Relaxed structures: P-6m2 NbN(10-10) on Pnma SrSnO3(010)

4 cells of NbN(10-10) on 1 of SrSnO3(010), with [1-210] along [001]; the film is strained by −0.5% and −3.0% in the plane and +1.0% along its normal. The learned potential PET-MAD placed the film on the substrate, for up to three pairs of terminations. DFT then relaxed up to 6 Å on each side of the interface, with the rest of the substrate held and the rest of the film rigid, and the same atoms of each slab alone.

The interface (20 N, 20 Nb, 30 O, 10 Sn and 10 Sr atoms), relaxed in r2SCAN+rVV10:
90
Lattice="5.7181 0 0 0 5.7189 0 0 0 44.8" pbc="T T F"
O 0.296 0.087 6.754
O 2.564 2.946 6.755
Sr 0.093 2.667 6.929
Sr 2.773 5.524 6.929
O 4.036 1.17 8.554
O 4.541 4.031 8.55
Sn 2.87 2.846 8.768
Sn 5.71 5.705 8.766
O 1.186 1.665 9.046
O 1.673 4.523 9.045
Sr 2.837 0.162 10.824
O 3.232 2.777 10.797
Sr 0.024 3.024 10.824
O 5.347 5.635 10.796
O 1.242 1.615 12.536
O 1.617 4.475 12.536
Sn 0 0 12.818
Sn 2.859 2.859 12.818
O 4.101 1.244 13.1
O 4.476 4.103 13.1
O 0.38 0.071 14.838
Sr 5.689 2.712 14.838
O 2.479 2.93 14.838
Sr 2.888 5.571 14.838
O 4.101 1.244 16.576
O 4.476 4.103 16.576
Sn 0 0 16.858
Sn 2.859 2.859 16.858
O 1.242 1.615 17.141
O 1.617 4.475 17.141
Sr 2.83 0.148 18.879
O 3.24 2.789 18.879
Sr 0.029 3.007 18.879
O 5.338 5.648 18.879
O 1.261 1.601 20.589
O 1.599 4.461 20.59
Sn 0.006 0.008 20.89
Sn 2.853 2.868 20.889
O 4.128 1.275 21.197
O 4.449 4.134 21.197
O 0.441 0.042 22.902
Sr 5.669 2.761 22.936
O 2.418 2.899 22.901
Sr 2.908 5.623 22.936
O 4.265 1.374 24.543
O 4.312 4.234 24.541
Sn 2.871 2.821 24.874
Sn 5.706 5.68 24.874
O 1.417 1.406 25.3
O 1.441 4.266 25.3
N 2.912 2.83 27.024
N 5.665 5.689 27.024
N 5.648 2.832 27.101
N 2.928 5.691 27.101
Nb 1.428 1.401 27.555
Nb 1.43 4.261 27.556
Nb 4.288 1.401 27.738
Nb 4.288 4.26 27.738
N 1.435 2.83 29.394
N 1.423 5.69 29.394
N 4.282 2.83 29.466
N 4.294 5.69 29.466
Nb 0.013 1.402 30.293
Nb 2.846 1.399 30.293
Nb 0.013 4.259 30.293
Nb 2.845 4.262 30.293
N 2.858 2.83 32.017
N 5.717 2.83 32.017
N 2.858 5.69 32.017
N 5.717 5.69 32.017
Nb 1.429 1.401 32.885
Nb 4.288 1.401 32.885
Nb 1.429 4.26 32.885
Nb 4.288 4.26 32.885
N 1.427 2.828 34.597
N 4.286 2.828 34.597
N 1.427 5.687 34.597
N 4.286 5.687 34.597
Nb 2.856 1.399 35.474
Nb 5.715 1.399 35.474
Nb 2.856 4.259 35.474
Nb 5.715 4.259 35.474
N 2.853 2.828 37.155
N 5.713 2.828 37.155
N 2.853 5.687 37.155
N 5.713 5.687 37.155
Nb 1.426 1.401 38.047
Nb 4.285 1.401 38.047
Nb 1.426 4.26 38.047
Nb 4.285 4.26 38.047

The slab of Pnma SrSnO3(010) alone (30 O, 10 Sn and 10 Sr atoms), relaxed in r2SCAN+rVV10:
50
Lattice="5.7181 0 0 0 5.7189 0 0 0 32" pbc="T T F"
O 0.296 0.087 6.802
O 2.564 2.946 6.803
Sr 0.093 2.667 6.978
Sr 2.773 5.524 6.978
O 4.036 1.17 8.602
O 4.541 4.031 8.599
Sn 2.87 2.846 8.816
Sn 5.71 5.705 8.815
O 1.186 1.665 9.095
O 1.673 4.523 9.093
O 3.232 2.777 10.845
O 5.347 5.635 10.845
Sr 2.837 0.162 10.873
Sr 0.024 3.024 10.873
O 1.242 1.615 12.584
O 1.617 4.475 12.584
Sn 0 0 12.867
Sn 2.859 2.859 12.867
O 4.101 1.244 13.149
O 4.476 4.103 13.149
O 0.38 0.071 14.887
Sr 5.689 2.712 14.887
O 2.479 2.93 14.887
Sr 2.888 5.571 14.887
O 4.101 1.244 16.625
O 4.476 4.103 16.625
Sn 0 0 16.907
Sn 2.859 2.859 16.907
O 1.242 1.615 17.189
O 1.617 4.475 17.189
Sr 2.83 0.148 18.927
O 3.24 2.789 18.927
Sr 0.029 3.007 18.927
O 5.338 5.648 18.927
O 1.238 1.62 20.667
O 1.621 4.48 20.668
Sn 5.714 0.003 20.938
Sn 2.863 2.861 20.938
O 4.095 1.238 21.233
O 4.482 4.098 21.234
O 0.357 0.056 22.953
Sr 5.682 2.73 23.022
O 2.501 2.912 22.953
Sr 2.894 5.588 23.02
O 4.167 1.306 24.75
O 4.408 4.166 24.749
Sn 2.81 2.837 24.942
Sn 0.047 5.697 24.943
O 1.214 1.623 25.194
O 1.642 4.481 25.189

The strained slab of P-6m2 NbN(10-10) alone (20 N and 20 Nb atoms), relaxed in r2SCAN+rVV10:
40
Lattice="5.7181 0 0 0 5.7189 0 0 0 25.6" pbc="T T F"
N 0 2.837 7.289
N 2.859 2.837 7.289
N 0 5.696 7.289
N 2.859 5.696 7.289
Nb 1.429 1.407 7.916
Nb 4.288 1.407 7.916
Nb 1.429 4.267 7.916
Nb 4.288 4.267 7.916
N 1.429 2.837 9.682
N 4.288 2.837 9.681
N 1.429 5.696 9.682
N 4.288 5.696 9.682
Nb 0 1.407 10.547
Nb 2.859 1.407 10.547
Nb 0 4.267 10.547
Nb 2.859 4.267 10.547
N 0 2.837 12.27
N 2.859 2.837 12.27
N 0 5.696 12.27
N 2.859 5.696 12.27
Nb 1.43 1.407 13.139
Nb 4.289 1.407 13.139
Nb 1.43 4.266 13.139
Nb 4.289 4.266 13.139
N 1.428 2.834 14.851
N 4.287 2.834 14.851
N 1.428 5.694 14.851
N 4.287 5.694 14.851
Nb 2.857 1.405 15.727
Nb 5.716 1.405 15.727
Nb 2.857 4.265 15.727
Nb 5.716 4.265 15.727
N 2.854 2.834 17.409
N 5.713 2.834 17.409
N 2.854 5.693 17.409
N 5.713 5.693 17.409
Nb 1.427 1.407 18.301
Nb 4.286 1.407 18.301
Nb 1.427 4.266 18.301
Nb 4.286 4.266 18.301

The interface (20 N, 20 Nb, 30 O, 10 Sn and 10 Sr atoms), relaxed in r2SCAN+rVV10:
90
Lattice="5.7181 0 0 0 5.7189 0 0 0 46.08" pbc="T T F"
O 1.213 1.623 7.096
O 1.645 4.479 7.11
Sn 2.814 2.834 7.349
Sn 0.049 5.696 7.352
O 4.166 1.301 7.551
O 4.414 4.16 7.551
O 0.363 0.06 9.347
Sr 5.685 2.729 9.273
O 2.499 2.912 9.345
Sr 2.895 5.586 9.274
O 4.093 1.233 11.068
O 4.484 4.094 11.064
Sn 5.715 0 11.359
Sn 2.863 2.859 11.359
O 1.242 1.615 11.635
O 1.617 4.475 11.635
Sr 2.83 0.148 13.373
O 3.24 2.789 13.373
Sr 0.029 3.007 13.373
O 5.338 5.648 13.373
O 1.242 1.615 15.111
O 1.617 4.475 15.111
Sn 0 0 15.393
Sn 2.859 2.859 15.393
O 4.101 1.244 15.675
O 4.476 4.103 15.675
O 0.38 0.071 17.414
Sr 5.689 2.712 17.414
O 2.479 2.93 17.414
Sr 2.888 5.571 17.414
O 4.101 1.244 19.152
O 4.476 4.103 19.152
Sn 0 0 19.434
Sn 2.859 2.859 19.434
O 1.242 1.615 19.716
O 1.617 4.475 19.716
Sr 2.837 0.157 21.422
Sr 0.032 3.017 21.432
O 5.338 5.647 21.437
O 3.226 2.785 21.477
O 1.198 1.649 23.241
O 1.661 4.551 23.225
Sn 0.007 0.011 23.436
Sn 2.885 2.853 23.5
O 4.561 4.087 23.729
O 4.105 1.196 23.751
Sr 0.083 2.761 25.426
O 2.564 2.986 25.445
Sr 2.896 5.481 25.412
O 0.27 0.055 25.606
Nb 0.141 0.048 27.564
N 4.409 4.336 27.847
N 1.54 1.496 27.929
N 4.421 1.501 27.861
N 1.549 4.343 27.921
Nb 2.983 2.919 28.536
Nb 2.986 0.069 28.699
Nb 0.123 2.921 28.771
N 2.99 1.472 30.364
N 2.99 4.386 30.365
N 0.127 1.592 30.472
N 0.127 4.268 30.467
Nb 1.549 0.07 31.229
Nb 4.431 0.07 31.226
Nb 1.557 2.93 31.272
Nb 4.418 2.93 31.273
N 1.559 1.5 32.969
N 4.418 1.5 32.969
N 1.559 4.359 32.969
N 4.418 4.359 32.969
Nb 0.13 0.07 33.838
Nb 2.989 0.07 33.838
Nb 0.13 2.93 33.838
Nb 2.989 2.93 33.838
N 0.128 1.497 35.549
N 2.987 1.497 35.549
N 0.128 4.357 35.549
N 2.987 4.357 35.549
Nb 1.558 0.069 36.426
Nb 4.417 0.069 36.426
Nb 1.558 2.928 36.426
Nb 4.417 2.928 36.426
N 1.555 1.497 38.108
N 4.414 1.497 38.108
N 1.555 4.356 38.108
N 4.414 4.356 38.108
Nb 0.128 0.07 38.999
Nb 2.987 0.07 38.999
Nb 0.128 2.929 38.999
Nb 2.987 2.929 38.999

The slab of Pnma SrSnO3(010) alone (30 O, 10 Sn and 10 Sr atoms), relaxed in r2SCAN+rVV10:
50
Lattice="5.7181 0 0 0 5.7189 0 0 0 32" pbc="T T F"
O 1.213 1.623 6.799
O 1.645 4.479 6.813
Sn 2.814 2.834 7.051
Sn 0.049 5.696 7.054
O 4.166 1.301 7.253
O 4.414 4.16 7.253
O 0.363 0.06 9.05
Sr 5.685 2.729 8.976
O 2.499 2.912 9.048
Sr 2.895 5.586 8.976
O 4.093 1.233 10.77
O 4.484 4.094 10.767
Sn 5.715 0 11.061
Sn 2.863 2.859 11.062
O 1.242 1.615 11.337
O 1.617 4.475 11.337
Sr 2.83 0.148 13.075
O 3.24 2.789 13.075
Sr 0.029 3.007 13.075
O 5.338 5.648 13.075
O 1.242 1.615 14.813
O 1.617 4.475 14.813
Sn 0 0 15.096
Sn 2.859 2.859 15.096
O 4.101 1.244 15.378
O 4.476 4.103 15.378
O 0.38 0.071 17.116
Sr 5.689 2.712 17.116
O 2.479 2.93 17.116
Sr 2.888 5.571 17.116
O 4.101 1.244 18.854
O 4.476 4.103 18.854
Sn 0 0 19.136
Sn 2.859 2.859 19.136
O 1.242 1.615 19.418
O 1.617 4.475 19.418
Sr 2.836 0.16 21.132
Sr 0.023 3.02 21.132
O 3.227 2.78 21.154
O 5.35 5.639 21.154
O 1.19 1.661 22.909
O 1.669 4.521 22.909
Sn 2.869 2.847 23.189
Sn 5.708 5.706 23.189
O 4.035 1.17 23.401
O 4.543 4.029 23.4
Sr 0.093 2.668 25.024
Sr 2.765 5.528 25.024
O 0.298 0.096 25.199
O 2.561 2.956 25.199
